Relaxed point defects in Na2MgCu2Si2Se6 (C2)

Each is one defect in a periodic cell, named by the atoms that it adds and removes. Nearby atoms may have rearranged, and its site needn't be the most stable one. Unless it was free, the lattice is the bulk crystal's, which may come from another functional.

Se in place of one Si atom (Cu8Mg4Na8Se25Si7, charge -3, atomic moments summing to 0.6 μB), relaxed in r2SCAN+rVV10:
52
Lattice="-5.4974 -5.7326 7.662 -5.4974 5.7326 7.662 -7.7122 -5.7326 -7.6631" pbc="T T T"
Na -8.577 -3.782 -3.94
Se -7.805 -1.808 -1.869
Se -11.026 -7.556 -1.76
Se -7.647 -5.832 -1.767
Se -10.852 -3.712 -1.678
Cu -6.591 -3.752 -1.365
Si -9.863 -5.701 -1.148
Mg -3.239 -1.993 -0.351
Mg -9.974 -1.863 0.08
Se -2.251 0.155 0.753
Si -6.58 0.003 1.025
Si -9.901 -5.715 1.139
Cu -13.121 -3.756 1.241
Cu -6.592 -3.844 1.29
Se -12.231 -9.624 1.486
Se -12.169 -1.655 1.53
Se -5.385 -1.865 1.595
Se -8.691 -7.54 1.781
Se -12.099 -5.832 1.75
Se -8.896 -3.734 1.77
Se -8.727 -0.11 1.806
Se -2.876 0.147 3.111
Na -11.094 -7.811 3.625
Na -11.061 -3.586 3.638
Na -14.144 -1.816 3.631
Na -4.28 -3.798 3.88
Na -7.564 -2.102 3.867
Na -7.587 2.095 3.893
Se -9.958 -5.831 5.518
Se -9.789 1.864 5.721
Se -6.338 -3.828 5.846
Se -13.048 -3.71 5.778
Se -6.564 -0.137 5.806
Se -6.524 3.986 5.839
Se -9.866 -1.975 5.918
Se -16.456 -5.829 6.018
Cu -15.341 -3.813 6.312
Cu -5.518 1.936 6.284
Si -12.057 -5.711 6.369
Si -8.747 -0.063 6.472
Cu -8.607 -3.991 6.584
Mg -5.476 -2.031 7.597
Mg -12.084 -1.914 7.61
Si -8.756 0.053 8.768
Cu -15.397 -3.805 8.981
Cu -8.881 -3.66 9.165
Se -7.79 2.05 9.32
Se -11.227 -3.7 9.38
Se -10.943 -0.118 9.448
Se -7.559 -1.727 9.517
Na -9.815 -1.914 11.612
Si -10.795 0.049 15.002

Se in place of one Si atom (Cu8Mg4Na8Se25Si7, charge -5, atomic moments summing to 0.6 μB), loosely relaxed in r2SCAN+rVV10:
52
Lattice="-5.4974 -5.7326 7.662 -5.4974 5.7326 7.662 -7.7122 -5.7326 -7.6631" pbc="T T T"
Na -8.606 -3.908 -3.883
Se -7.781 -1.827 -1.882
Se -7.656 -5.861 -1.78
Si -10.036 -5.684 -1.52
Se -10.894 -3.516 -1.494
Cu -6.583 -3.797 -1.408
Se -10.891 -7.867 -1.256
Mg -3.185 -1.962 -0.38
Mg -10.035 -1.763 0.191
Se -2.304 0.202 0.615
Si -9.896 -5.653 0.876
Si -6.563 0.056 0.962
Cu -13.128 -3.769 1.246
Cu -6.577 -3.836 1.264
Se -12.299 -9.674 1.598
Se -5.403 -1.828 1.553
Se -12.228 -1.653 1.584
Se -12.072 -5.821 1.706
Se -8.88 -3.695 1.715
Se -8.736 0.07 1.697
Se -8.67 -7.415 1.767
Na -11.13 -7.833 3.531
Na -11.028 -3.633 3.54
Na -14.09 -1.83 3.605
Na -7.632 -2.037 3.801
Se -3.011 -0.077 3.822
Na -7.625 2.105 3.811
Na -4.159 -3.094 3.913
Se -9.943 -5.924 5.388
Se -6.292 -3.758 5.712
Se -12.915 -3.706 5.718
Se -9.758 1.825 5.744
Se -6.557 3.989 5.734
Se -6.533 -0.143 5.827
Se -9.837 -2.013 5.937
Se -16.507 -5.865 6.009
Cu -15.126 -4.08 6.23
Si -11.996 -5.744 6.298
Cu -5.542 1.961 6.28
Cu -8.572 -4.102 6.388
Si -8.718 -0.107 6.507
Si -5.512 -5.646 7.258
Mg -12.09 -1.88 7.646
Mg -5.518 -2.102 7.685
Cu -15.519 -3.551 8.725
Si -8.757 -0.002 8.81
Se -7.804 2.022 9.313
Se -11.136 -3.721 9.388
Se -10.952 -0.115 9.444
Se -7.611 -1.828 9.565
Cu -8.781 -3.992 9.761
Na -9.793 -1.852 11.653

One interstitial Na atom (Cu18Mg9Na19Se54Si18, charge +1), relaxed in r2SCAN+rVV10:
118
Lattice="-2.195 11.4653 7.6623 4.4098 -11.4653 7.6628 12.1023 5.7326 -7.6614" pbc="T T T"
Si 12.106 5.73 -6.523
Se 9.932 5.61 -5.83
Na 11.006 3.714 -3.828
Na 11.011 7.676 -3.833
Se 8.772 11.326 -1.851
Se 11.992 -1.816 -1.808
Se 8.779 -0.126 -1.846
Se 5.609 1.959 -1.755
Se 12.203 1.959 -1.751
Se 8.684 3.914 -1.801
Se 5.476 5.612 -1.839
Se 12.077 5.608 -1.826
Se 8.91 7.695 -1.73
Cu 9.896 13.348 -1.364
Cu 3.279 1.929 -1.339
Cu 9.87 1.919 -1.339
Cu 6.571 7.66 -1.343
Si 6.604 -0.011 -1.15
Si 13.207 -0.005 -1.143
Si 9.901 5.721 -1.139
Mg 9.895 -1.92 0.001
Mg 6.583 3.811 -0.004
Mg 13.222 3.79 -0.023
Mg 9.906 9.571 0.002
Si 6.6 -0.019 1.143
Si 13.21 -0.016 1.148
Si 3.301 5.726 1.15
Si 6.606 11.458 1.14
Si 9.867 5.709 1.151
Cu 6.638 -3.815 1.345
Cu 3.335 1.919 1.341
Cu 6.628 7.654 1.334
Cu 9.936 13.396 1.329
Cu 13.238 -3.814 1.351
Cu 9.916 1.872 1.357
Se 10.907 -3.776 1.743
Se 0.998 1.967 1.733
Se 7.591 1.955 1.743
Se 4.301 7.694 1.748
Se 7.609 13.423 1.749
Se 1.22 -1.813 1.796
Se 7.825 -1.821 1.809
Se 14.436 -1.826 1.796
Se 4.425 -0.129 1.84
Se 14.205 1.957 1.753
Se 4.516 3.913 1.812
Se 11.099 3.888 1.807
Se 10.904 7.655 1.813
Se 7.824 9.644 1.789
Se 4.434 11.341 1.839
Se 11.029 11.354 1.831
Se 11.038 -0.15 1.852
Se 1.127 5.614 1.853
Se 7.71 5.604 1.869
Na 8.829 -7.756 3.843
Na 2.207 -3.768 3.827
Na 8.819 -3.788 3.833
Na 5.513 -2.028 3.825
Na 12.124 -2.05 3.835
Na 12.106 1.84 3.828
Na 5.488 1.928 3.821
Na 2.213 3.705 3.834
Na 8.733 3.656 3.847
Na 12.097 5.763 3.833
Na 2.22 7.671 3.833
Na 8.728 7.727 3.833
Na 5.495 9.444 3.827
Na 12.096 9.541 3.83
Na 5.511 13.404 3.828
Se 3.283 -5.843 5.828
Se 9.794 -1.816 5.839
Se 6.579 -0.121 5.818
Se 6.477 3.905 5.846
Se 3.283 5.602 5.818
Se 3.183 9.651 5.846
Se -0.004 11.344 5.793
Se 6.492 -7.549 5.865
Se 6.716 -3.769 5.909
Se 3.191 -1.813 5.852
Se 3.407 1.961 5.92
Se 10.018 1.967 5.914
Se -0.119 3.909 5.865
Se 13.121 3.896 5.853
Se 9.869 5.609 5.85
Se 0.12 7.688 5.914
Se 6.69 7.693 5.915
Se 13.313 7.662 5.851
Cu 4.387 -3.798 6.318
Cu 1.076 1.923 6.31
Cu 7.681 1.92 6.325
Cu 4.356 7.658 6.326
Cu 10.979 7.665 6.334
Si 7.711 -5.735 6.52
Si 4.408 -0.006 6.52
Si 11.007 -0.011 6.511
Si 1.111 5.715 6.515
Si 7.671 5.721 6.513
Mg 4.418 -7.617 7.663
Mg 7.723 -1.921 7.653
Mg 4.401 3.818 7.667
Mg 11.004 3.794 7.688
Mg 1.123 9.544 7.663
Si 4.448 -0.008 8.814
Si 1.107 5.728 8.806
Si 7.713 5.72 8.807
Cu 4.44 -3.81 8.997
Cu 1.136 1.93 8.992
Cu 7.757 1.923 9.006
Se 5.424 1.966 9.413
Se 2.109 7.69 9.416
Se 5.644 -1.824 9.475
Se 2.248 -0.124 9.473
Se 2.316 3.914 9.476
Se 8.936 3.916 9.475
Se 5.541 5.605 9.51
Na 3.381 -2.061 11.476
Na 3.371 1.992 11.483
Si 2.249 -0.015 14.173

One Na vacancy (Cu18Mg9Na17Se54Si18, charge -1), relaxed in r2SCAN+rVV10:
116
Lattice="-2.195 11.4653 7.6623 4.4098 -11.4653 7.6628 12.1023 5.7326 -7.6614" pbc="T T T"
Si 12.079 5.752 -6.517
Na 11.001 3.828 -3.826
Se 11.99 -1.814 -1.81
Se 8.777 -0.115 -1.843
Se 12.205 1.965 -1.769
Se 8.695 3.934 -1.79
Se 5.477 5.621 -1.846
Se 12.108 5.603 -1.787
Se 8.78 11.356 -1.837
Se 5.604 1.967 -1.748
Se 8.924 7.701 -1.736
Cu 3.264 1.934 -1.342
Cu 9.876 1.937 -1.348
Cu 6.606 7.657 -1.331
Cu 9.877 13.404 -1.339
Si 13.204 0.003 -1.152
Si 6.602 -0.003 -1.147
Si 9.93 5.752 -1.144
Mg 9.919 -1.911 0.008
Mg 6.608 3.828 0.005
Mg 13.18 3.83 -0.004
Mg 9.924 9.528 -0.02
Si 6.605 -0.003 1.146
Si 13.24 -0.026 1.14
Si 3.306 5.726 1.146
Si 9.906 5.726 1.151
Si 6.617 11.467 1.154
Cu 6.632 -3.808 1.337
Cu 3.298 1.916 1.331
Cu 9.955 1.907 1.345
Cu 6.648 7.662 1.342
Cu 13.269 -3.784 1.371
Cu 9.94 13.397 1.354
Se 0.982 1.968 1.737
Se 14.211 1.968 1.73
Se 4.31 7.694 1.748
Se 14.312 -5.859 1.792
Se 10.919 -3.766 1.754
Se 1.208 -1.8 1.796
Se 7.822 -1.815 1.806
Se 4.432 -0.116 1.845
Se 11.061 -0.136 1.849
Se 7.615 1.959 1.751
Se 4.507 3.905 1.802
Se 11.118 3.913 1.826
Se 1.132 5.625 1.84
Se 10.909 7.692 1.765
Se 7.831 9.656 1.818
Se 11.036 11.345 1.846
Se 7.609 13.434 1.771
Se 14.462 -1.803 1.855
Se 7.732 5.613 1.856
Se 4.439 11.349 1.85
Na 8.811 -7.746 3.833
Na 2.195 -3.77 3.82
Na 8.827 -3.774 3.833
Na 12.258 -2.077 3.838
Na 5.509 -2.029 3.826
Na 12.125 1.93 3.826
Na 5.497 1.957 3.821
Na 2.06 3.654 3.821
Na 8.815 3.717 3.835
Na 2.202 7.677 3.832
Na 8.817 7.685 3.838
Na 5.515 9.439 3.829
Na 12.114 9.445 3.829
Na 5.52 13.439 3.843
Se 6.491 -7.537 5.845
Se 3.276 -5.853 5.809
Se 6.581 -0.114 5.817
Se -0.144 3.925 5.801
Se 13.103 3.926 5.833
Se 3.258 5.599 5.806
Se 9.883 5.621 5.811
Se -0.018 11.347 5.807
Se 6.716 -3.763 5.912
Se 3.197 -1.817 5.851
Se 9.811 -1.817 5.856
Se 3.399 1.966 5.906
Se 10.019 1.968 5.921
Se 6.493 3.922 5.851
Se 0.107 7.697 5.916
Se 6.703 7.698 5.918
Se 13.32 7.699 5.898
Se 3.191 9.65 5.854
Cu 4.38 -3.81 6.315
Cu 1.049 1.948 6.29
Cu 7.684 1.93 6.317
Cu 4.364 7.643 6.311
Cu 10.989 7.666 6.341
Si 7.713 -5.735 6.515
Si 4.403 0 6.513
Si 11.017 -0.002 6.523
Si 1.078 5.703 6.511
Si 7.712 5.731 6.516
Mg 4.398 3.822 7.649
Mg 4.394 -7.667 7.682
Mg 7.727 -1.911 7.659
Mg 11.047 3.837 7.667
Mg 1.092 9.555 7.661
Si 4.411 -0.002 8.807
Si 1.106 5.728 8.803
Si 7.72 5.733 8.809
Cu 4.442 -3.799 8.999
Cu 1.138 1.928 8.984
Cu 7.744 1.924 9.005
Se 5.411 1.969 9.407
Se 2.105 7.698 9.408
Se 5.637 -1.809 9.466
Se 2.242 -0.113 9.515
Se 2.328 3.92 9.468
Se 8.929 3.916 9.469
Se 5.542 5.618 9.503
Na 3.308 -2.03 11.487
Na 3.321 1.954 11.495
Si 2.218 -0.001 14.175

Na in place of one Mg atom (Cu18Mg8Na19Se54Si18, charge -1), relaxed in r2SCAN+rVV10:
117
Lattice="-2.195 11.4653 7.6623 4.4098 -11.4653 7.6628 12.1023 5.7326 -7.6614" pbc="T T T"
Si 12.117 5.725 -6.514
Se 9.93 5.607 -5.834
Na 11.016 3.719 -3.833
Na 11.006 7.663 -3.828
Se 8.778 -0.129 -1.853
Se 12 -1.821 -1.798
Se 8.678 3.92 -1.806
Se 5.495 5.635 -1.805
Se 12.078 5.605 -1.829
Se 8.774 11.331 -1.842
Se 5.612 1.954 -1.749
Se 12.181 1.968 -1.729
Se 8.916 7.693 -1.743
Cu 3.264 1.935 -1.357
Cu 9.857 1.925 -1.342
Cu 6.585 7.679 -1.329
Cu 9.896 13.361 -1.34
Si 13.228 0.003 -1.162
Si 6.611 -0.01 -1.144
Si 9.904 5.721 -1.134
Mg 9.928 -1.915 -0.001
Mg 6.588 3.819 0.005
Mg 13.214 3.798 0.001
Mg 9.917 9.545 -0.005
Si 6.613 -0.019 1.149
Si 13.218 -0.028 1.145
Si 3.289 5.732 1.161
Si 9.914 5.721 1.158
Si 6.606 11.453 1.154
Cu 6.634 -3.814 1.344
Cu 3.323 1.907 1.349
Cu 9.933 1.943 1.338
Cu 6.662 7.655 1.346
Cu 9.924 13.36 1.331
Cu 13.25 -3.798 1.352
Se 14.214 1.957 1.74
Se 4.335 7.699 1.727
Se 10.911 7.692 1.749
Se 10.903 -3.782 1.751
Se 1.207 -1.858 1.776
Se 7.834 -1.828 1.808
Se 4.442 -0.139 1.846
Se 11.023 -0.1 1.809
Se 7.602 1.958 1.752
Se 4.515 3.907 1.796
Se 11.136 3.92 1.826
Se 7.838 9.651 1.816
Se 4.432 11.334 1.848
Se 11.035 11.325 1.828
Se 7.597 13.419 1.765
Se 1.028 1.874 1.868
Se 7.745 5.608 1.863
Se 14.35 -1.8 1.955
Se 1.188 5.681 2
Na 8.857 -7.742 3.834
Na 2.17 -3.769 3.816
Na 8.81 -3.8 3.846
Na 5.506 -2.039 3.832
Na 12.078 -2.018 3.829
Na 5.498 1.945 3.815
Na 12.125 1.934 3.83
Na 2.211 3.698 3.838
Na 8.817 3.701 3.837
Na 2.244 7.694 3.844
Na 8.831 7.677 3.845
Na 5.517 9.425 3.83
Na 12.114 9.432 3.826
Na 5.509 13.405 3.83
Se 6.58 -7.53 5.701
Se 3.226 -5.782 5.662
Se 3.186 -1.811 5.843
Se 6.581 -0.125 5.809
Se 6.491 3.906 5.848
Se 3.297 5.605 5.832
Se 9.886 5.6 5.814
Se 13.297 7.604 5.784
Se -0.018 11.335 5.829
Se 6.711 -3.774 5.924
Se 9.792 -1.808 5.851
Se 3.414 1.962 5.916
Se 10.019 1.963 5.921
Se -0.104 3.913 5.854
Se 13.113 3.872 5.876
Se 0.122 7.685 5.9
Se 6.72 7.686 5.912
Se 3.197 9.645 5.861
Cu 4.374 -3.815 6.31
Cu 1.079 1.92 6.323
Cu 7.683 1.917 6.313
Cu 4.388 7.657 6.327
Cu 11.002 7.651 6.313
Si 7.709 -5.759 6.518
Si 4.407 -0.01 6.51
Si 11.013 -0.007 6.524
Si 1.118 5.721 6.513
Si 7.715 5.712 6.51
Na 4.413 -7.605 7.656
Mg 7.709 -1.935 7.662
Mg 4.409 3.814 7.666
Mg 11.037 3.823 7.664
Mg 1.094 9.548 7.659
Si 4.423 -0.008 8.8
Si 1.112 5.719 8.805
Si 7.71 5.722 8.801
Cu 4.447 -3.821 9.014
Cu 1.144 1.915 9.004
Cu 7.752 1.917 8.997
Se 5.42 1.961 9.405
Se 2.104 7.69 9.41
Se 5.635 -1.814 9.468
Se 2.248 -0.128 9.494
Se 2.33 3.909 9.466
Se 8.935 3.911 9.461
Se 5.539 5.607 9.505
Na 3.309 -2.028 11.49
Na 3.329 1.921 11.486
Si 2.203 -0.011 14.17
